Relaxed crystal structures

TlAl(CO3)2 (R-3), relaxed in r2SCAN:
{"group": "R-3", "cell": {"a": 4.698, "c": 19.049}, "sites": [["Tl", "3a", 0, 0, 0], ["Al", "3b", 0, 0, 0.5], ["C", "6c", 0, 0, 0.222], ["O", "18f", 0.0342, 0.4315, 0.8908]]}

MgScAlO4 (R3m), relaxed in r2SCAN:
{"group": "R3m", "cell": {"a": 3.241, "c": 24.816}, "sites": [["Mg", "3a", 0, 0, 0], ["Sc", "3a", 0, 0, 0.2125], ["Al", "3a", 0, 0, 0.4301], ["O", "3a", 0, 0, 0.0959], ["O", "3a", 0, 0, 0.355], ["O", "3a", 0, 0, 0.5046], ["O", "3a", 0, 0, 0.9203]]}

Sr2AlNbO6 (Fm-3m), relaxed in r2SCAN:
{"group": "Fm-3m", "cell": {"a": 7.788}, "sites": [["Sr", "8c", 0.25, 0.25, 0.25], ["Al", "4a", 0, 0, 0], ["Nb", "4b", 0.5, 0.5, 0.5], ["O", "24e", 0.2455, 0, 0]]}

ScAl(BO3)2 (R-3), relaxed in r2SCAN:
{"group": "R-3", "cell": {"a": 4.603, "c": 14.594}, "sites": [["Sc", "3a", 0, 0, 0], ["Al", "3b", 0, 0, 0.5], ["B", "6c", 0, 0, 0.2425], ["O", "18f", 0.0226, 0.3097, 0.2443]]}

ZnAlON (Pmc21), relaxed in r2SCAN:
{"group": "Pmc2_1", "cell": {"a": 3.146, "b": 5.514, "c": 5.084}, "sites": [["Zn", "2a", 0, 0.1504, 0], ["Al", "2b", 0.5, 0.3352, 0.4872], ["O", "2b", 0.5, 0.3609, 0.8456], ["N", "2a", 0, 0.1899, 0.3849]]}

ZnAlON (Pmn21), relaxed in r2SCAN:
{"group": "Pmn2_1", "cell": {"a": 3.14, "b": 5.49, "c": 5.096}, "sites": [["Al", "2a", 0, 0.0784, 0], ["N", "2a", 0, 0.0628, 0.3676], ["Zn", "2a", 0, 0.3988, 0.4993], ["O", "2a", 0, 0.3962, 0.9004]]}
